Relaxed point defects in Ge4Te3Se (P2/c)

Each is one defect in a periodic cell, named by the atoms that it adds and removes. Nearby atoms may have rearranged, and its site needn't be the most stable one. Unless it was free, the lattice is the bulk crystal's, which may come from another functional.

Cl in place of one Te atom (ClGe24Se6Te17, charge +1), loosely relaxed in r2SCAN+rVV10:
48
Lattice="-7.1782 8.5227 0.0137 2.4422 8.5227 -6.7698 -4.736 -8.5227 -6.7561" pbc="T T T"
Te -2.91 -0.975 -11.818
Te -6.5 5.452 -11.81
Cl -2.861 3.45 -11.702
Ge -5.409 2.954 -10.198
Ge -8.893 5.212 -10.157
Ge -1.729 5.154 -10.189
Ge -5.318 -1.164 -10.138
Ge -1.606 0.877 -10.09
Ge -5.318 7.357 -10.122
Te -0.557 3.309 -8.461
Te -4.122 5.454 -8.463
Se -7.764 7.684 -8.47
Te -4.125 -3.045 -8.437
Se -7.714 -0.959 -8.354
Te -4.158 1.173 -8.426
Te -7.71 3.294 -8.419
Se -0.526 7.661 -8.442
Te -4.165 9.707 -8.417
Ge -6.619 -3.031 -6.952
Ge -6.619 9.381 -6.851
Ge 0.589 9.373 -6.856
Ge -10.042 -1.162 -6.802
Ge -2.842 -1.144 -6.831
Ge -6.622 0.833 -6.785
Ge -6.492 5.195 -6.761
Ge 0.664 5.204 -6.8
Ge -2.851 7.359 -6.832
Ge -9.999 2.959 -6.674
Ge -2.878 2.991 -6.653
Ge -2.894 11.527 -6.665
Se -8.928 1.22 -5.075
Te -5.362 3.316 -5.063
Te -8.94 5.436 -5.057
Te -1.761 5.437 -5.07
Te -5.351 7.594 -5.085
Te -5.335 -0.938 -5.026
Se -1.812 1.232 -5.023
Se -1.849 9.737 -5.007
Te -5.369 11.819 -5.022
Ge -7.803 2.995 -3.471
Ge -0.652 3.002 -3.464
Ge -4.066 9.447 -3.473
Ge -4.011 0.913 -3.352
Ge -4.163 5.195 -3.404
Ge -7.749 7.355 -3.354
Te -6.564 5.447 -1.68
Te -2.998 3.357 -1.648
Te -6.609 9.695 -1.646

Cl in place of one Te atom (ClGe24Se6Te17, charge +1), relaxed in HSE06:
48
Lattice="-7.1782 8.5227 0.0137 2.4422 8.5227 -6.7698 -4.736 -8.5227 -6.7561" pbc="T T T"
Te -2.911 -0.959 -11.82
Te -6.505 5.447 -11.807
Cl -2.859 3.466 -11.696
Ge -5.416 2.938 -10.185
Ge -8.893 5.232 -10.156
Ge -1.731 5.161 -10.197
Ge -5.308 -1.17 -10.147
Ge -1.608 0.883 -10.09
Ge -5.311 7.347 -10.126
Te -0.552 3.302 -8.455
Te -4.123 5.445 -8.461
Se -7.755 7.672 -8.456
Te -4.126 -3.046 -8.449
Se -7.714 -0.957 -8.353
Te -4.162 1.168 -8.423
Te -7.716 3.307 -8.422
Se -0.523 7.657 -8.445
Te -4.167 9.708 -8.419
Ge -6.626 -3.023 -6.96
Ge -6.614 9.397 -6.85
Ge 0.596 9.372 -6.858
Ge -10.043 -1.178 -6.793
Ge -2.846 -1.161 -6.824
Ge -6.622 0.849 -6.783
Ge -6.495 5.207 -6.76
Ge 0.67 5.224 -6.794
Ge -2.851 7.347 -6.834
Ge -9.991 2.952 -6.669
Ge -2.902 11.515 -6.661
Ge -2.879 2.976 -6.648
Se -8.933 1.217 -5.075
Te -5.363 3.318 -5.058
Te -8.936 5.441 -5.059
Te -1.763 5.438 -5.072
Te -5.349 7.592 -5.09
Te -5.336 -0.925 -5.026
Se -1.815 1.228 -5.025
Se -1.849 9.737 -5.009
Te -5.371 11.829 -5.02
Ge -7.802 2.979 -3.472
Ge -0.652 2.984 -3.468
Ge -4.062 9.457 -3.477
Ge -4.006 0.914 -3.355
Ge -4.165 5.212 -3.409
Ge -7.746 7.348 -3.359
Te -3.005 3.349 -1.657
Te -6.563 5.448 -1.682
Te -6.613 9.698 -1.643

Cl in place of one Te atom (ClGe24Se6Te17, atomic moments summing to 0.4 μB), relaxed in HSE06:
48
Lattice="-7.1782 8.5227 0.0137 2.4422 8.5227 -6.7698 -4.736 -8.5227 -6.7561" pbc="T T T"
Te -2.935 -0.95 -11.829
Te -6.509 5.439 -11.802
Cl -2.861 3.363 -11.625
Ge -5.402 2.95 -10.202
Ge -1.717 5.16 -10.159
Ge -8.92 5.256 -10.18
Ge -5.328 -1.151 -10.139
Ge -1.624 0.893 -10.099
Ge -5.302 7.351 -10.134
Te -4.143 -3.04 -8.459
Te -0.547 3.309 -8.453
Te -4.127 5.459 -8.454
Se -0.526 7.643 -8.453
Se -7.767 7.656 -8.454
Te -4.168 1.171 -8.423
Te -7.741 3.323 -8.435
Te -4.172 9.713 -8.425
Se -7.687 -1.05 -8.312
Ge -6.609 -3.082 -6.907
Ge 0.584 9.408 -6.883
Ge -10.014 -1.183 -6.8
Ge -2.845 -1.165 -6.834
Ge -6.642 0.822 -6.805
Ge -6.503 5.227 -6.759
Ge 0.685 5.235 -6.777
Ge -2.848 7.358 -6.816
Ge -6.607 9.371 -6.847
Ge -10.002 2.96 -6.667
Ge -2.899 11.548 -6.683
Ge -2.876 2.987 -6.649
Se -8.943 1.216 -5.078
Te -5.364 3.32 -5.063
Te -8.943 5.445 -5.053
Te -1.767 5.452 -5.08
Te -5.338 7.606 -5.081
Te -5.349 -0.938 -5.045
Se -1.813 1.228 -5.039
Se -1.852 9.778 -5.047
Te -5.353 11.796 -5.021
Ge -7.798 2.983 -3.468
Ge -0.633 2.985 -3.47
Ge -4.004 0.913 -3.362
Ge -4.16 5.209 -3.405
Ge -7.735 7.366 -3.359
Ge -4.028 9.505 -3.443
Te -3.005 3.329 -1.673
Te -6.571 5.461 -1.697
Te -6.606 9.703 -1.653

N in place of one Te atom (Ge24NSe6Te17, charge -1), loosely relaxed in r2SCAN+rVV10:
48
Lattice="-7.1782 8.5227 0.0137 2.4422 8.5227 -6.7698 -4.736 -8.5227 -6.7561" pbc="T T T"
Te -2.928 -0.922 -11.783
Te -2.899 3.3 -11.818
Te -6.428 5.467 -11.839
Ge -4.976 7.592 -10.443
Ge -5.348 2.986 -10.219
Ge -1.721 5.262 -10.218
Ge -5.302 -1.152 -10.091
Ge -8.822 5.168 -10.106
Ge -1.72 0.91 -10.002
Te -4.056 -3.043 -8.455
Te -0.567 3.406 -8.518
Te -4.059 5.537 -8.526
Se -7.783 -0.923 -8.388
Te -4.172 1.198 -8.377
Te -7.681 3.278 -8.397
Se -0.572 7.586 -8.356
Te -4.183 9.711 -8.432
Se -7.897 7.687 -8.274
Ge -2.79 7.39 -6.866
Ge -6.488 -3.308 -6.777
Ge -9.977 -1.149 -6.819
Ge -2.807 -1.101 -6.844
Ge -6.474 5.235 -6.806
Ge 0.633 5.35 -6.815
Ge 0.524 9.318 -6.821
Ge -2.872 3.074 -6.699
Ge -6.745 9.444 -6.716
Ge -2.825 11.548 -6.673
Ge -10.034 2.987 -6.643
Ge -6.547 0.616 -6.302
Se -1.749 1.287 -5.118
Te -8.869 5.46 -5.115
Te -1.743 5.475 -5.061
Te -5.319 11.874 -5.07
Se -9.016 1.245 -4.961
Te -5.329 3.354 -5.049
Te -5.407 7.626 -5.044
Se -1.792 9.758 -5.019
N -5.911 -0.486 -4.831
Ge -4.653 0.533 -3.783
Ge -7.795 3.035 -3.455
Ge -0.565 3.012 -3.529
Ge -7.77 7.386 -3.355
Ge -4.11 5.272 -3.302
Ge -4.042 9.389 -3.296
Te -2.935 3.324 -1.678
Te -6.559 5.492 -1.677
Te -6.611 9.702 -1.644

N in place of one Te atom (Ge24NSe6Te17, charge +1), relaxed in r2SCAN+rVV10:
48
Lattice="-7.1782 8.5227 0.0137 2.4422 8.5227 -6.7698 -4.736 -8.5227 -6.7561" pbc="T T T"
Ge -4.079 1.408 -12.953
Te -2.876 -1.204 -11.879
Te -6.45 5.194 -11.874
N -3.431 2.539 -11.516
Ge -2.192 1.457 -10.489
Ge -4.877 3.12 -10.396
Ge -5.415 7.656 -10.164
Ge -5.494 -0.908 -10.146
Ge -1.566 5.492 -10.075
Ge -8.783 5.556 -10.035
Te -4.023 5.163 -8.579
Se -7.582 7.348 -8.599
Te -4.049 -3.306 -8.48
Te -0.555 3.066 -8.526
Se -0.481 7.253 -8.531
Te -4.083 9.487 -8.493
Se -7.674 -1.268 -8.423
Te -4.208 0.933 -8.444
Te -7.811 3.052 -8.378
Ge -6.533 5.542 -6.965
Ge 0.556 5.466 -6.875
Ge -6.553 -3.004 -6.848
Ge -10.06 3.274 -6.754
Ge -2.976 3.322 -6.764
Ge -2.83 -0.859 -6.665
Ge -2.846 7.654 -6.694
Ge -6.664 9.631 -6.652
Ge -2.999 11.831 -6.729
Ge -9.976 -0.843 -6.613
Ge -6.662 1.176 -6.594
Te -5.255 -1.134 -5.173
Se -8.878 0.872 -5.105
Se -1.686 0.861 -5.125
Te -5.344 3.083 -5.071
Te -8.806 5.24 -5.142
Te -1.77 5.226 -5.111
Te -5.275 7.335 -5.105
Te -5.386 11.54 -5.051
Se -1.796 9.375 -5.005
Ge -4.15 1.183 -3.358
Ge -7.864 7.627 -3.396
Ge -7.765 3.312 -3.334
Ge -0.581 3.355 -3.306
Ge -4.252 9.647 -3.322
Ge -4.105 5.45 -3.197
Te -2.96 3.09 -1.661
Te -6.56 5.198 -1.686
Te -6.61 9.495 -1.648

N in place of one Te atom (Ge24NSe6Te17, atomic moments summing to 0.7 μB), relaxed in r2SCAN+rVV10:
48
Lattice="-7.1782 8.5227 0.0137 2.4422 8.5227 -6.7698 -4.736 -8.5227 -6.7561" pbc="T T T"
Ge -4.076 1.405 -12.964
Te -2.862 -1.206 -11.872
Te -6.418 5.193 -11.862
N -3.433 2.547 -11.534
Ge -2.194 1.468 -10.501
Ge -4.906 3.111 -10.424
Ge -5.437 7.664 -10.187
Ge -5.483 -0.892 -10.147
Ge -1.578 5.505 -10.09
Ge -8.788 5.539 -10.045
Te -4.031 5.173 -8.572
Se -7.605 7.34 -8.572
Te -4.043 -3.309 -8.48
Te -0.567 3.071 -8.491
Se -0.471 7.258 -8.533
Te -4.09 9.483 -8.476
Se -7.639 -1.269 -8.424
Te -4.192 0.945 -8.427
Te -7.813 3.05 -8.359
Ge -6.533 5.542 -6.963
Ge 0.557 5.459 -6.898
Ge -6.54 -3.016 -6.842
Ge -10.078 3.296 -6.764
Ge -2.986 3.337 -6.774
Ge -2.83 -0.838 -6.683
Ge -2.85 7.641 -6.714
Ge -6.661 9.65 -6.669
Ge -2.983 11.837 -6.733
Ge -9.989 -0.862 -6.623
Ge -6.685 1.145 -6.609
Te -5.254 -1.145 -5.139
Se -8.892 0.871 -5.088
Se -1.69 0.871 -5.108
Te -5.358 3.063 -5.054
Te -8.823 5.243 -5.125
Te -1.747 5.22 -5.089
Te -5.273 7.33 -5.103
Se -1.801 9.378 -4.999
Te -5.368 11.547 -5.049
Ge -4.151 1.174 -3.359
Ge -7.857 7.645 -3.407
Ge -7.775 3.318 -3.347
Ge -0.58 3.336 -3.322
Ge -4.244 9.651 -3.33
Ge -4.091 5.451 -3.221
Te -6.554 5.195 -1.685
Te -2.955 3.084 -1.649
Te -6.602 9.487 -1.622

Ga in place of one Ge atom (GaGe23Se6Te18, charge -1), loosely relaxed in r2SCAN+rVV10:
48
Lattice="-7.1782 8.5227 0.0137 2.4422 8.5227 -6.7698 -4.736 -8.5227 -6.7561" pbc="T T T"
Te -2.925 -0.938 -11.85
Te -2.918 3.31 -11.822
Te -6.493 5.454 -11.834
Ge -5.352 2.992 -10.219
Ge -8.891 5.208 -10.162
Ge -5.3 -1.145 -10.137
Ga -1.584 0.965 -10.112
Ge -1.712 5.182 -10.134
Ge -5.319 7.368 -10.128
Te -4.114 -3.031 -8.464
Se -0.566 7.655 -8.466
Se -7.759 -0.853 -8.44
Te -4.17 1.175 -8.417
Te -7.735 3.331 -8.446
Te -0.555 3.306 -8.438
Te -4.13 5.472 -8.45
Te -4.176 9.704 -8.419
Se -7.736 7.592 -8.343
Ge -2.794 -1.126 -6.864
Ge -10.024 -1.13 -6.804
Ge -6.627 0.893 -6.817
Ge 0.677 5.242 -6.766
Ge -6.54 5.271 -6.787
Ge -2.846 7.38 -6.825
Ge -6.641 9.329 -6.823
Ge 0.556 9.333 -6.81
Ge -6.474 -3.318 -6.745
Ge -2.887 2.992 -6.667
Ge -2.878 11.515 -6.665
Ge -10.034 3.003 -6.637
Te -5.395 -0.922 -5.058
Se -8.946 1.252 -5.067
Te -5.377 3.336 -5.059
Te -1.766 5.456 -5.079
Te -5.342 7.584 -5.053
Se -1.786 9.753 -5.059
Te -5.364 11.86 -5.056
Se -1.812 1.225 -5.038
Te -8.945 5.453 -5.045
Ge -7.812 3 -3.49
Ge -0.627 3.004 -3.489
Ge -4.143 5.178 -3.374
Ge -4.042 0.884 -3.345
Ge -7.766 7.365 -3.34
Ge -4.03 9.388 -3.305
Te -2.986 3.304 -1.669
Te -6.564 5.483 -1.678
Te -6.595 9.72 -1.667

Ga in place of one Ge atom (GaGe23Se6Te18, charge +1), relaxed in r2SCAN+rVV10:
48
Lattice="-7.1782 8.5227 0.0137 2.4422 8.5227 -6.7698 -4.736 -8.5227 -6.7561" pbc="T T T"
Te -2.923 -0.91 -11.813
Te -2.962 3.301 -11.781
Te -6.526 5.466 -11.791
Ge -5.393 2.996 -10.222
Ge -1.714 5.19 -10.179
Ge -5.296 -1.164 -10.12
Ga -1.495 0.815 -10.118
Ge -8.907 5.223 -10.122
Ge -5.294 7.373 -10.138
Te -4.137 1.179 -8.461
Te -0.555 3.236 -8.487
Te -4.139 -3.056 -8.426
Se -7.719 -0.832 -8.424
Te -7.767 3.282 -8.376
Te -4.116 5.47 -8.441
Se -7.727 7.636 -8.43
Se -0.564 7.66 -8.433
Te -4.143 9.716 -8.432
Ge -6.519 0.871 -6.883
Ge -9.996 -1.136 -6.815
Ge -2.856 -1.138 -6.832
Ge -6.499 5.214 -6.762
Ge 0.688 5.228 -6.77
Ge -2.838 7.378 -6.841
Ge -6.594 9.388 -6.818
Ge 0.544 9.398 -6.844
Ge -6.507 -3.289 -6.737
Ge -2.868 2.98 -6.68
Ge -2.89 11.535 -6.654
Ge -10.101 2.956 -6.615
Te -5.334 -0.933 -5.061
Se -1.795 1.243 -5.073
Te -5.36 3.281 -5.075
Te -8.94 5.449 -5.061
Te -1.737 5.449 -5.089
Te -5.355 7.582 -5.059
Te -5.379 11.851 -5.054
Se -1.829 9.775 -5.015
Se -9.082 1.211 -4.942
Ge -7.821 2.974 -3.466
Ge -0.637 3.01 -3.483
Ge -4.154 5.196 -3.41
Ge -7.751 7.365 -3.37
Ge -4.017 0.894 -3.343
Ge -4.03 9.419 -3.337
Te -3.006 3.336 -1.665
Te -6.557 5.485 -1.7
Te -6.634 9.702 -1.644

Ga in place of one Ge atom (GaGe23Se6Te18, atomic moments summing to 0.7 μB), loosely relaxed in r2SCAN+rVV10:
48
Lattice="-7.1782 8.5227 0.0137 2.4422 8.5227 -6.7698 -4.736 -8.5227 -6.7561" pbc="T T T"
Te -2.923 -0.926 -11.835
Te -2.94 3.303 -11.796
Te -6.507 5.461 -11.817
Ge -5.376 2.999 -10.219
Ge -1.713 5.171 -10.155
Ge -5.296 -1.152 -10.128
Ga -1.537 0.878 -10.112
Ge -8.896 5.208 -10.14
Ge -5.316 7.373 -10.128
Te -0.553 3.266 -8.469
Te -4.127 -3.047 -8.447
Se -7.738 -0.841 -8.432
Te -4.163 1.176 -8.434
Te -7.748 3.309 -8.405
Te -4.126 5.476 -8.443
Se -7.725 7.621 -8.397
Se -0.573 7.662 -8.446
Te -4.159 9.707 -8.421
Ge -2.827 -1.134 -6.85
Ge -9.998 -1.127 -6.816
Ge -6.587 0.869 -6.843
Ge -6.515 5.23 -6.77
Ge 0.688 5.225 -6.774
Ge -2.829 7.376 -6.838
Ge -6.616 9.351 -6.825
Ge 0.555 9.355 -6.838
Ge -6.49 -3.316 -6.744
Ge -2.874 2.989 -6.674
Ge -2.89 11.529 -6.652
Ge -10.068 2.98 -6.628
Te -5.355 -0.931 -5.06
Se -1.808 1.23 -5.05
Te -5.365 3.312 -5.071
Te -8.946 5.449 -5.052
Te -1.746 5.448 -5.08
Te -5.352 7.584 -5.052
Te -5.373 11.859 -5.053
Se -9.019 1.235 -5
Se -1.825 9.762 -5.019
Ge -7.81 2.99 -3.479
Ge -0.638 3.009 -3.48
Ge -4.145 5.177 -3.395
Ge -7.753 7.364 -3.353
Ge -4.031 0.883 -3.344
Ge -4.02 9.396 -3.32
Te -3.001 3.325 -1.666
Te -6.553 5.483 -1.686
Te -6.625 9.708 -1.65

One Ge vacancy (Ge31Se8Te24), relaxed in r2SCAN+rVV10:
63
Lattice="-4.736 8.5227 -6.7561 -4.736 -8.5227 -6.7561 -23.8284 0 -13.4847" pbc="T T T"
Ge -29.074 -1.132 -23.653
Te -28.041 -3.175 -21.912
Te -28 1.049 -21.84
Ge -26.653 -1.364 -20.369
Ge -23.069 1.231 -20.293
Ge -26.673 3.005 -20.173
Te -25.648 -3.245 -18.489
Te -22.073 -1.057 -18.522
Se -25.719 1.193 -18.477
Te -22.1 3.167 -18.524
Te -25.645 5.34 -18.482
Se -25.638 -7.447 -18.401
Ge -24.47 -5.7 -17.013
Ge -20.697 1.32 -16.971
Ge -24.421 2.857 -16.96
Ge -24.321 -1.166 -16.882
Ge -17.129 -1.217 -16.913
Ge -20.684 -2.95 -16.84
Ge -20.705 5.587 -16.827
Te -23.31 -3.154 -15.152
Te -16.129 -3.143 -15.161
Te -19.7 -5.304 -15.119
Se -19.756 -1.196 -15.124
Te -23.25 1.065 -15.137
Te -16.132 1.072 -15.117
Te -19.766 3.203 -15.108
Se -19.765 7.325 -15.101
Ge -14.72 -1.254 -13.652
Ge -18.461 -2.905 -13.622
Ge -21.92 -1.271 -13.643
Ge -11.099 1.213 -13.575
Ge -18.479 5.598 -13.609
Ge -14.73 -5.587 -13.452
Ge -18.437 1.273 -13.54
Ge -14.742 2.937 -13.463
Te -10.134 -1.067 -11.763
Se -13.777 1.209 -11.76
Te -10.103 3.126 -11.821
Te -17.37 3.16 -11.771
Se -13.819 -7.309 -11.724
Te -13.743 -3.175 -11.743
Te -17.324 -1.036 -11.743
Te -13.73 5.334 -11.749
Ge -8.667 1.235 -10.312
Ge -15.922 1.296 -10.276
Ge -12.425 2.95 -10.297
Ge -12.392 -1.224 -10.16
Ge -12.679 -5.554 -10.132
Ge -8.759 -2.968 -10.097
Ge -8.718 5.556 -10.097
Te -7.765 -5.326 -8.371
Te -11.397 -3.141 -8.395
Se -7.821 -1.21 -8.371
Te -11.348 1.071 -8.375
Te -7.767 3.19 -8.378
Se -7.828 7.308 -8.374
Ge -6.5 -2.934 -6.902
Ge -9.971 -1.264 -6.89
Ge -6.529 5.578 -6.881
Ge -6.413 1.239 -6.746
Te -5.393 -1.06 -4.999
Te -5.442 3.173 -5.002
Ge -4.038 1.292 -3.518

One Te vacancy (Ge24Se6Te17, charge +2), loosely relaxed in r2SCAN+rVV10:
47
Lattice="-7.1782 8.5227 0.0137 2.4422 8.5227 -6.7698 -4.736 -8.5227 -6.7561" pbc="T T T"
Te -2.91 -0.996 -11.832
Te -6.51 5.445 -11.792
Ge -5.475 2.892 -10.168
Ge -5.338 -1.167 -10.115
Ge -1.645 0.903 -10.088
Ge -8.894 5.223 -10.149
Ge -5.33 7.372 -10.118
Ge -1.533 5.499 -9.903
Te -0.556 3.354 -8.488
Te -4.124 5.475 -8.472
Se -0.533 7.648 -8.452
Se -7.796 7.724 -8.508
Te -4.133 -3.052 -8.433
Te -4.165 1.174 -8.433
Te -7.709 3.294 -8.431
Te -4.162 9.719 -8.43
Se -7.696 -0.99 -8.341
Ge -6.635 -2.997 -6.97
Ge -10.053 -1.188 -6.776
Ge -2.877 -1.14 -6.829
Ge -6.629 0.849 -6.762
Ge 0.674 5.214 -6.773
Ge -2.899 7.365 -6.792
Ge -6.625 9.414 -6.844
Ge 0.67 9.364 -6.845
Ge -9.957 2.899 -6.676
Ge -2.874 3.015 -6.665
Ge -6.493 5.204 -6.748
Ge -2.896 11.535 -6.667
Se -8.87 1.206 -5.128
Te -5.353 3.314 -5.069
Te -8.947 5.449 -5.051
Te -1.771 5.437 -5.064
Te -5.362 7.602 -5.105
Te -5.343 -0.944 -5.033
Se -1.807 1.25 -5.046
Se -1.885 9.717 -4.994
Te -5.372 11.813 -5.02
Ge -7.796 3.014 -3.474
Ge -0.66 3.005 -3.466
Ge -4.077 9.488 -3.506
Ge -4.036 0.949 -3.376
Ge -4.158 5.192 -3.383
Ge -7.737 7.358 -3.355
Te -6.569 5.436 -1.686
Te -6.6 9.682 -1.651
Te -3.004 3.34 -1.647

One Te vacancy (Ge24Se6Te17), loosely relaxed in r2SCAN+rVV10:
47
Lattice="-7.1782 8.5227 0.0137 2.4422 8.5227 -6.7698 -4.736 -8.5227 -6.7561" pbc="T T T"
Te -2.864 3.036 -11.776
Te -6.44 5.2 -11.782
Te -2.9 -1.206 -11.745
Ge -5.475 -0.944 -10.23
Ge -1.646 1.063 -10.21
Ge -5.268 3.261 -10.177
Ge -8.802 5.506 -9.995
Ge -5.42 7.588 -10.049
Te -0.587 3.179 -8.508
Se -7.569 7.25 -8.469
Se -7.732 -1.284 -8.393
Te -7.685 2.98 -8.414
Te -4.14 5.172 -8.437
Se -0.584 7.36 -8.366
Te -4.171 9.53 -8.419
Te -3.999 -3.375 -8.317
Te -4.102 0.887 -8.302
Ge -6.469 5.413 -6.964
Ge -10.14 -1.137 -6.913
Ge 0.537 5.503 -6.93
Ge -6.533 -3.032 -6.816
Ge -3.033 3.256 -6.777
Ge -2.98 7.658 -6.759
Ge -6.656 9.795 -6.759
Ge -3.005 11.899 -6.757
Ge -6.498 1.057 -6.731
Ge -10.029 3.124 -6.685
Ge 0.627 9.688 -6.722
Ge -2.803 -0.849 -6.505
Te -5.417 7.322 -5.079
Te -5.18 -1.213 -4.96
Se -1.8 1.016 -5.012
Te -5.483 3.081 -5.021
Te -1.763 5.213 -5.008
Se -1.797 9.343 -5.019
Te -5.336 11.57 -5.027
Se -8.975 0.822 -4.87
Ge -8.373 3.235 -4.22
Ge -3.1 -2.614 -3.683
Ge -8.058 7.661 -3.544
Ge -4.083 9.6 -3.479
Ge -4.199 1.236 -3.403
Ge -0.576 3.356 -3.332
Ge -4.152 5.497 -3.326
Te -6.588 5.253 -1.65
Te -2.962 3.114 -1.631
Te -6.571 9.469 -1.598

One Te vacancy (Ge24Se6Te17, charge +1, atomic moments summing to 0.6 μB), loosely relaxed in r2SCAN+rVV10:
47
Lattice="-7.1782 8.5227 0.0137 2.4422 8.5227 -6.7698 -4.736 -8.5227 -6.7561" pbc="T T T"
Te -2.832 3.047 -11.759
Te -6.441 5.203 -11.773
Te -2.911 -1.192 -11.723
Ge -5.484 -0.944 -10.269
Ge -1.641 1.047 -10.222
Ge -5.283 3.262 -10.194
Ge -5.424 7.576 -10.051
Ge -8.815 5.506 -9.996
Te -0.599 3.219 -8.518
Se -7.577 7.251 -8.452
Se -7.755 -1.294 -8.387
Te -7.677 2.966 -8.42
Te -4.19 5.157 -8.4
Te -4.159 9.539 -8.427
Te -4.001 -3.359 -8.318
Te -4.085 0.864 -8.264
Se -0.589 7.378 -8.303
Ge -10.132 -1.165 -6.933
Ge -6.535 5.406 -6.945
Ge 0.535 5.491 -6.909
Ge -6.573 -3.05 -6.822
Ge -10.054 3.164 -6.753
Ge -3.031 3.247 -6.803
Ge -2.959 7.648 -6.807
Ge -6.664 9.831 -6.76
Ge -3.017 11.891 -6.761
Ge -6.514 1.032 -6.74
Ge 0.634 9.722 -6.694
Ge -2.81 -0.882 -6.548
Te -5.432 7.34 -5.074
Se -1.78 9.343 -5.053
Se -1.74 1.031 -5.007
Te -5.482 3.056 -5.013
Te -1.79 5.221 -4.991
Te -5.338 11.579 -5.021
Te -5.157 -1.221 -4.921
Se -8.969 0.804 -4.863
Ge -8.325 3.188 -4.199
Ge -3.038 -2.547 -3.629
Ge -7.946 7.706 -3.591
Ge -4.09 9.603 -3.493
Ge -4.206 1.215 -3.396
Ge -0.606 3.34 -3.358
Ge -4.177 5.486 -3.337
Te -2.954 3.131 -1.611
Te -6.611 5.244 -1.644
Te -6.556 9.455 -1.617

One Te vacancy (Ge24Se6Te17, charge -2), loosely relaxed in r2SCAN+rVV10:
47
Lattice="-7.1782 8.5227 0.0137 2.4422 8.5227 -6.7698 -4.736 -8.5227 -6.7561" pbc="T T T"
Te -2.912 -1.179 -11.799
Te -2.94 3.107 -11.751
Te -6.518 5.181 -11.814
Ge -5.496 -0.844 -10.139
Ge -1.753 1.188 -10.141
Ge -5.446 7.613 -10.148
Ge -5.363 3.2 -10.018
Ge -8.857 5.434 -9.996
Se -7.729 -1.237 -8.475
Te -0.668 3.213 -8.496
Te -4.15 9.47 -8.471
Te -4.161 -3.31 -8.436
Te -4.185 0.898 -8.406
Te -7.795 3.03 -8.37
Se -7.704 7.283 -8.423
Se -0.587 7.351 -8.376
Te -4.363 5.118 -8.282
Ge 0.484 5.608 -6.89
Ge -6.622 -2.981 -6.812
Ge -6.689 5.672 -6.769
Ge -2.809 7.668 -6.803
Ge -6.734 9.777 -6.762
Ge -3.076 3.289 -6.688
Ge 0.566 9.619 -6.702
Ge -3.015 11.847 -6.738
Ge -10.1 -0.863 -6.629
Ge -6.561 0.939 -6.565
Ge -10.089 3.492 -6.572
Ge -2.749 -1.112 -6.469
Ge -8.767 5.258 -5.245
Se -1.753 0.839 -5.073
Te -5.385 7.359 -5.072
Se -1.801 9.396 -5.084
Te -5.328 -1.284 -4.99
Se -8.975 0.826 -4.961
Te -5.443 3.01 -5.01
Te -1.81 5.182 -5.038
Te -5.399 11.572 -5.041
Ge -7.923 3.552 -3.515
Ge -7.931 7.557 -3.45
Ge -4.189 1.125 -3.388
Ge -0.611 3.288 -3.326
Ge -4.165 5.499 -3.267
Ge -4.189 9.707 -3.343
Te -3.024 3.033 -1.673
Te -6.626 5.226 -1.678
Te -6.617 9.44 -1.657

One Te vacancy (Ge24Se6Te17, charge -4), loosely relaxed in r2SCAN+rVV10:
47
Lattice="-7.1782 8.5227 0.0137 2.4422 8.5227 -6.7698 -4.736 -8.5227 -6.7561" pbc="T T T"
Te -2.844 -0.963 -11.808
Te -2.873 3.352 -11.823
Te -6.445 5.443 -11.848
Ge -1.387 5.371 -10.39
Ge -5.23 -1.179 -10.153
Ge -5.27 3.058 -10.176
Ge -1.479 0.877 -10.113
Ge -8.795 5.097 -10.113
Ge -5.213 7.275 -10.109
Te -4.035 -3.09 -8.454
Te -0.49 3.322 -8.49
Se -7.671 7.672 -8.475
Se -7.701 -0.871 -8.426
Te -4.09 1.168 -8.438
Te -7.639 3.31 -8.374
Te -4.291 5.466 -8.356
Se -0.522 7.482 -8.382
Te -4.081 9.675 -8.449
Ge 0.619 5.441 -6.96
Ge -2.876 7.381 -6.983
Ge -9.971 -1.102 -6.908
Ge -6.55 0.839 -6.89
Ge -6.543 9.415 -6.944
Ge 0.637 9.388 -6.882
Ge -6.447 -3.305 -6.79
Ge -2.816 3.089 -6.828
Ge -2.605 -1.414 -6.67
Ge -2.834 11.459 -6.674
Ge -9.921 3.117 -6.616
Te -5.27 -0.966 -5.069
Se -8.918 1.253 -5.062
Se -1.771 1.266 -5.126
Te -5.311 3.291 -5.089
Te -1.723 5.425 -5.059
Te -5.31 11.81 -5.05
Ge -8.941 5.324 -5.025
Te -5.333 7.512 -5.05
Se -1.756 9.736 -4.99
Ge -7.857 3.303 -3.813
Ge -4.111 1.179 -3.617
Ge -7.819 7.167 -3.595
Ge -0.586 2.982 -3.53
Ge -4.15 5.28 -3.527
Ge -4.045 9.546 -3.398
Te -2.945 3.274 -1.659
Te -6.53 5.459 -1.685
Te -6.568 9.694 -1.633
